Relaxed structures: Fddd TiSi2(001) on P63/mmc Ti3Al(0001)

4 cells of TiSi2(001) on 3 of Ti3Al(0001), with [1-10] along [1-100]; the film is strained by +4.7% and +4.1% in the plane and −1.4% along its normal. The learned potential PET-MAD placed the film on the substrate, for up to three pairs of terminations. DFT then relaxed up to 6 Å on each side of the interface, with the rest of the substrate held and the rest of the film rigid, and the same atoms of each slab alone.

The interface (15 Al, 48 Si and 69 Ti atoms), relaxed in r2SCAN+rVV10:
132
Lattice="0 9.9428 0 -8.6107 -4.9714 0 0 0 35.84" pbc="T T F"
Al -2.874 -1.66 7.018
Al -5.745 3.312 7.018
Al -0.004 3.312 7.018
Ti -5.744 -1.764 7.122
Ti -7.267 0.877 7.118
Ti -4.223 0.874 7.125
Ti -1.526 0.877 7.118
Ti -2.873 3.208 7.122
Ti -7.094 5.845 7.125
Ti -4.396 5.848 7.118
Ti -1.353 5.845 7.125
Ti -0.003 8.179 7.122
Ti -8.609 -3.287 9.347
Ti -7.195 -0.84 9.346
Ti -4.283 -0.839 9.349
Ti -1.455 -0.84 9.346
Ti -5.739 1.684 9.347
Ti -7.153 4.133 9.349
Ti -4.325 4.131 9.346
Ti -1.413 4.133 9.349
Ti -2.869 6.656 9.347
Al -5.74 -3.313 9.404
Al -2.869 1.658 9.404
Al 0.001 6.629 9.404
Ti -7.146 -4.126 11.689
Ti -5.74 -1.692 11.689
Al -2.87 -1.657 11.689
Ti -7.205 0.846 11.689
Ti -4.276 0.846 11.689
Ti -1.465 0.846 11.689
Al -5.74 3.314 11.689
Ti -2.87 3.28 11.689
Al 0 3.314 11.689
Ti -4.335 5.817 11.689
Ti -1.405 5.817 11.689
Ti 0 8.251 11.689
Al -5.738 -3.311 13.964
Ti -7.203 -0.852 13.979
Ti -4.296 -0.842 14.016
Al -2.866 1.649 13.966
Al -8.609 1.656 14.02
Ti -5.734 1.702 13.971
Ti -0.01 1.667 14.011
Ti -7.138 4.107 13.967
Ti -4.318 4.14 14.005
Ti -1.378 4.146 13.982
Ti -2.846 6.665 13.981
Ti -1.457 9.09 13.983
Al -2.877 -1.656 16.241
Al -5.743 3.316 16.233
Al -0.005 3.305 16.24
Ti -5.931 -1.739 16.309
Ti -1.594 0.707 16.312
Ti -7.102 0.773 16.333
Ti -4.338 1.03 16.316
Ti -2.707 3.219 16.278
Ti -7.035 5.677 16.281
Ti -4.309 5.997 16.308
Ti -1.522 5.747 16.352
Ti -0.005 8.367 16.359
Si -7.299 -0.77 18.401
Si -5.788 1.664 18.413
Si -2.918 1.697 18.405
Si -7.164 4.098 18.408
Si -1.415 4.065 18.414
Si -5.765 6.537 18.404
Si -2.902 6.689 18.416
Si -1.468 8.949 18.41
Ti -8.538 -3.295 18.467
Ti -4.246 -0.781 18.469
Ti -8.546 1.683 18.531
Ti -4.201 4.196 18.456
Ti -6.5 -2.101 20.521
Ti -2.181 0.383 20.521
Si -5.065 0.453 20.543
Si -3.613 2.859 20.535
Si -0.721 2.922 20.54
Si -7.923 5.315 20.536
Si -5.023 5.427 20.541
Si -3.643 7.836 20.542
Si -7.922 0.362 20.593
Ti -6.476 2.877 20.56
Ti -2.161 5.368 20.555
Si -0.724 7.881 20.592
Si -5.052 -2.032 22.647
Si -3.63 0.356 22.641
Si -0.734 0.447 22.634
Si -7.923 -2.133 22.653
Ti -6.475 0.412 22.683
Si -7.919 2.857 22.668
Si -5.03 2.942 22.653
Ti -2.176 2.899 22.659
Si -3.627 5.329 22.654
Ti -6.481 5.38 22.66
Si -0.744 5.415 22.662
Ti -2.192 7.869 22.665
Ti -4.335 1.652 24.738
Ti -0.03 4.137 24.738
Ti -4.335 6.623 24.738
Ti -0.03 9.109 24.738
Si -7.219 -3.3 24.764
Si -5.757 -0.855 24.765
Si -2.914 -0.814 24.764
Si -1.452 1.63 24.765
Si -7.219 1.671 24.764
Si -5.757 4.116 24.765
Si -2.914 4.157 24.764
Si -1.452 6.602 24.765
Si -5.782 -3.296 26.803
Si -7.193 -0.855 26.804
Si -1.477 -0.81 26.803
Si -2.887 1.631 26.804
Si -5.782 1.675 26.803
Si -7.193 4.116 26.804
Si -1.477 4.161 26.803
Si -2.887 6.602 26.804
Ti -4.335 -0.834 26.911
Ti -0.029 1.652 26.911
Ti -4.335 4.138 26.911
Ti -0.029 6.623 26.911
Ti -6.49 -2.082 28.878
Si -7.808 0.218 28.896
Ti -2.185 0.404 28.878
Si -5.162 0.601 28.899
Si -3.502 2.704 28.896
Ti -6.49 2.889 28.878
Si -0.857 3.086 28.899
Si -7.808 5.189 28.896
Ti -2.185 5.375 28.878
Si -5.162 5.572 28.899
Si -3.502 7.675 28.896
Si -0.857 8.058 28.899

The strained slab of Fddd TiSi2(001) alone (48 Si and 24 Ti atoms), relaxed in r2SCAN+rVV10:
72
Lattice="0 9.9428 0 -8.6107 -4.9714 0 0 0 24" pbc="T T F"
Ti -4.335 -0.841 6.829
Si -7.458 -0.674 6.778
Si -5.781 1.312 6.756
Ti -0.03 1.647 6.83
Si -3.161 1.813 6.778
Si -1.491 3.799 6.757
Ti -4.343 4.122 6.825
Si -7.168 4.482 6.754
Si -5.481 6.457 6.779
Ti -0.015 6.618 6.825
Si -2.846 6.969 6.756
Si -1.165 8.941 6.779
Ti -6.481 -2.083 8.743
Ti -2.176 0.402 8.74
Ti -6.483 2.89 8.738
Ti -2.177 5.376 8.744
Si -7.927 -4.553 8.886
Si -3.625 -2.079 8.886
Si -7.931 0.414 8.895
Si -5.039 0.389 8.886
Si -3.624 2.905 8.896
Si -0.731 2.886 8.886
Si -5.033 5.359 8.896
Si -0.729 7.838 8.897
Si -7.906 -2.125 10.938
Si -5.06 -2.041 10.939
Si -3.6 0.361 10.937
Si -0.754 0.444 10.937
Si -7.896 2.855 10.934
Si -5.069 2.921 10.934
Si -3.593 5.341 10.934
Si -0.761 5.407 10.934
Ti -6.481 0.4 10.968
Ti -2.178 2.888 10.968
Ti -6.484 5.376 10.968
Ti -2.176 7.86 10.968
Ti -4.33 1.646 13.026
Ti -0.024 4.132 13.026
Ti -4.33 6.617 13.026
Ti -0.024 9.103 13.026
Si -7.214 -3.306 13.052
Si -5.752 -0.861 13.053
Si -2.909 -0.82 13.052
Si -1.446 1.625 13.053
Si -7.214 1.665 13.052
Si -5.752 4.11 13.053
Si -2.909 4.151 13.052
Si -1.446 6.596 13.053
Si -5.777 -3.302 15.09
Si -7.188 -0.861 15.092
Si -1.472 -0.816 15.09
Si -2.882 1.625 15.092
Si -5.777 1.669 15.09
Si -7.188 4.11 15.092
Si -1.472 4.155 15.09
Si -2.882 6.596 15.092
Ti -4.329 -0.84 15.199
Ti -0.024 1.646 15.199
Ti -4.329 4.132 15.199
Ti -0.024 6.617 15.199
Ti -6.485 -2.088 17.166
Si -7.802 0.212 17.183
Ti -2.18 0.398 17.166
Si -5.157 0.595 17.187
Si -3.497 2.698 17.183
Ti -6.485 2.883 17.166
Si -0.851 3.08 17.187
Si -7.802 5.183 17.183
Ti -2.18 5.369 17.166
Si -5.157 5.566 17.187
Si -3.497 7.669 17.183
Si -0.851 8.052 17.187
